Relaxed point defects in Cs2TiAg2Te4 (P42/mcm)

Each is one defect in a periodic cell, named by the atoms that it adds and removes. Nearby atoms may have rearranged, and its site needn't be the most stable one. Unless it was free, the lattice is the bulk crystal's, which may come from another functional.

One interstitial H atom (Ag16Cs16HTe32Ti8, charge +1), loosely relaxed in HSE06:
73
Lattice="12.9672 0 0 0 12.9672 0 0 0 15.0556" pbc="T T T"
H 1.269 1.253 0.79
Te 11.451 5.05 2.139
Te 5.057 11.458 2.138
Te 11.603 11.587 2.132
Te 7.98 1.483 2.182
Te 4.998 4.985 2.179
Te 1.484 7.963 2.171
Te 7.956 7.953 2.19
Te 1.691 1.696 2.355
Ag 3.232 6.461 3.748
Ti 12.956 6.498 3.738
Ag 0.015 9.733 3.725
Ag 3.308 12.82 3.747
Ti 6.512 12.949 3.742
Ag 9.749 12.964 3.724
Ti 0.018 -0.001 3.807
Ag 6.472 3.226 3.76
Ag 12.8 3.307 3.759
Ti 6.475 6.468 3.761
Ag 9.712 6.492 3.782
Ag 6.486 9.708 3.778
Te 4.99 1.432 5.313
Te 11.508 1.446 5.35
Te 1.442 4.975 5.305
Te 7.952 4.991 5.34
Te 4.99 7.943 5.336
Te 11.503 7.985 5.322
Te 1.472 11.491 5.341
Te 7.996 11.487 5.319
Cs 4.774 4.767 7.532
Cs 8.189 8.183 7.518
Cs 1.732 1.713 7.601
Cs 8.175 1.713 7.553
Cs 11.249 4.788 7.554
Cs 1.723 8.157 7.554
Cs 4.805 11.238 7.554
Cs 11.258 11.238 7.6
Te 4.997 1.464 9.726
Te 1.476 4.977 9.723
Te 7.964 5.006 9.693
Te 5.014 7.957 9.698
Te 11.502 7.955 9.704
Te 1.492 11.499 9.75
Te 7.975 11.493 9.7
Te 11.521 1.473 9.75
Ag 3.249 0.004 11.345
Ag 0.024 3.228 11.35
Ag 6.495 3.241 11.271
Ti 0.005 6.476 11.283
Ag 3.252 6.475 11.268
Ti 6.493 6.483 11.274
Ag 9.728 6.479 11.272
Ag 6.5 9.719 11.268
Ag 12.963 9.72 11.295
Ag 9.741 12.949 11.295
Ti 0.01 12.957 11.331
Ti 6.498 12.962 11.284
Te 7.981 1.482 12.847
Te 5.014 5 12.846
Te 1.494 7.958 12.846
Te 7.974 7.962 12.849
Te 11.485 5.014 12.866
Te 5.038 11.474 12.866
Te 11.494 11.476 12.89
Te 1.482 1.459 12.958
Cs 4.868 1.719 14.986
Cs 11.169 1.776 14.978
Cs 8.167 4.799 15.028
Cs 1.727 4.852 14.983
Cs 4.808 8.158 15.031
Cs 11.249 8.195 15.016
Cs 1.793 11.151 14.972
Cs 8.208 11.243 15.023

One interstitial H atom (Ag16Cs16HTe32Ti8, atomic moments summing to 0.8 μB), loosely relaxed in HSE06:
73
Lattice="12.9672 0 0 0 12.9672 0 0 0 15.0556" pbc="T T T"
Cs 11.26 8.235 0.005
Cs 8.249 11.248 0.007
H 1.272 1.268 0.758
Te 11.464 5.06 2.131
Te 5.072 11.461 2.127
Te 11.579 11.575 2.053
Te 7.977 1.481 2.182
Te 5.007 4.999 2.171
Te 7.955 7.948 2.188
Te 1.486 7.969 2.182
Te 1.667 1.667 2.353
Ag 6.474 3.227 3.748
Ag 3.236 6.465 3.747
Ti 12.963 6.497 3.74
Ag 12.927 9.763 3.703
Ag 9.773 12.926 3.703
Ti 6.508 12.957 3.74
Ag 12.768 3.299 3.789
Ti 6.48 6.47 3.761
Ag 9.717 6.485 3.778
Ag 6.492 9.71 3.775
Ag 3.308 12.77 3.78
Ti 0.021 0.011 3.9
Te 4.987 1.444 5.305
Te 1.451 4.979 5.303
Te 7.951 4.99 5.338
Te 5 7.94 5.337
Te 11.5 7.972 5.322
Te 7.984 11.491 5.318
Te 11.413 1.514 5.407
Te 1.528 11.403 5.397
Cs 1.705 1.691 7.539
Cs 8.184 1.704 7.52
Cs 4.768 4.759 7.522
Cs 11.254 4.779 7.53
Cs 1.717 8.171 7.52
Cs 8.2 8.19 7.505
Cs 4.794 11.243 7.528
Cs 11.27 11.257 7.546
Te 5.011 1.467 9.718
Te 11.515 1.481 9.736
Te 1.477 4.994 9.713
Te 7.964 5.007 9.693
Te 5.018 7.956 9.698
Te 11.501 7.957 9.708
Te 1.496 11.502 9.732
Te 7.974 11.488 9.702
Ag 0.02 3.238 11.329
Ag 6.502 3.237 11.275
Ti 0.006 6.482 11.287
Ag 3.252 6.477 11.272
Ti 6.494 6.482 11.276
Ag 9.732 6.473 11.276
Ag 0.012 9.722 11.286
Ag 6.501 9.718 11.277
Ti 0.012 12.964 11.311
Ag 3.257 12.963 11.325
Ti 6.499 12.96 11.285
Ag 9.739 12.956 11.286
Te 1.487 1.466 12.925
Te 7.98 1.475 12.856
Te 5.019 5.002 12.851
Te 11.495 5.016 12.874
Te 1.495 7.96 12.855
Te 7.974 7.955 12.856
Te 5.038 11.478 12.871
Te 11.502 11.482 12.862
Cs 4.854 1.711 15.017
Cs 11.202 1.731 15.036
Cs 1.721 4.842 15.019
Cs 8.186 4.786 15.044
Cs 4.797 8.174 15.045
Cs 1.743 11.189 15.036

One interstitial H atom (Ag16Cs16HTe32Ti8, charge -1), relaxed in HSE06:
73
Lattice="12.9672 0 0 0 12.9672 0 0 0 15.0556" pbc="T T T"
Cs 4.77 1.707 0.013
Cs 1.697 4.779 0.02
Cs 8.199 4.769 0.015
Cs 4.752 8.217 0.015
Cs 11.261 8.197 0.012
Cs 8.186 11.271 0.021
Cs 11.279 1.686 0.051
Cs 1.659 11.306 0.072
Te 1.557 1.577 2.128
Te 11.384 11.408 2.13
Te 7.964 1.493 2.192
Te 4.995 5.018 2.179
Te 11.475 5.002 2.192
Te 1.462 7.972 2.196
Te 7.953 7.975 2.181
Te 4.995 11.507 2.199
H 1.154 11.804 2.759
Ti 0.113 12.851 3.574
Ag 3.228 0.01 3.815
Ti 6.485 0.014 3.766
Ag 9.771 0.012 3.76
Ag 12.956 3.194 3.758
Ag 6.475 3.253 3.753
Ag 3.231 6.494 3.763
Ti 6.477 6.493 3.757
Ag 9.717 6.491 3.753
Ti 12.955 6.481 3.763
Ag 6.475 9.738 3.764
Ag 12.963 9.739 3.813
Te 1.469 5.005 5.33
Te 7.947 5.021 5.338
Te 5.008 7.961 5.345
Te 7.96 11.5 5.334
Te 11.535 1.433 5.381
Te 5.024 1.494 5.358
Te 11.478 7.943 5.356
Te 1.5 11.468 5.457
Cs 1.663 1.673 7.455
Cs 8.248 1.702 7.471
Cs 11.268 4.72 7.469
Cs 4.759 4.764 7.514
Cs 1.7 8.212 7.49
Cs 8.205 8.21 7.513
Cs 4.754 11.269 7.492
Cs 11.294 11.304 7.453
Te 5.012 1.474 9.704
Te 11.49 1.477 9.717
Te 1.472 5.012 9.701
Te 7.955 5.013 9.7
Te 5.01 7.958 9.707
Te 11.495 7.954 9.702
Te 1.472 11.495 9.723
Te 7.955 11.495 9.702
Ag 3.241 0.007 11.295
Ti 6.484 0.002 11.287
Ti 12.965 0.002 11.297
Ag 0.005 3.243 11.288
Ag 6.486 3.243 11.284
Ag 3.239 6.48 11.288
Ti 6.483 6.484 11.287
Ag 9.726 6.483 11.283
Ti 12.966 6.483 11.287
Ag 6.487 9.729 11.289
Ag 12.96 9.725 11.295
Ag 9.724 12.962 11.289
Te 1.48 1.486 12.87
Te 7.964 1.482 12.866
Te 5.008 5.007 12.868
Te 11.486 5.003 12.866
Te 1.478 7.96 12.867
Te 7.961 7.959 12.868
Te 5.006 11.489 12.867
Te 11.481 11.486 12.87
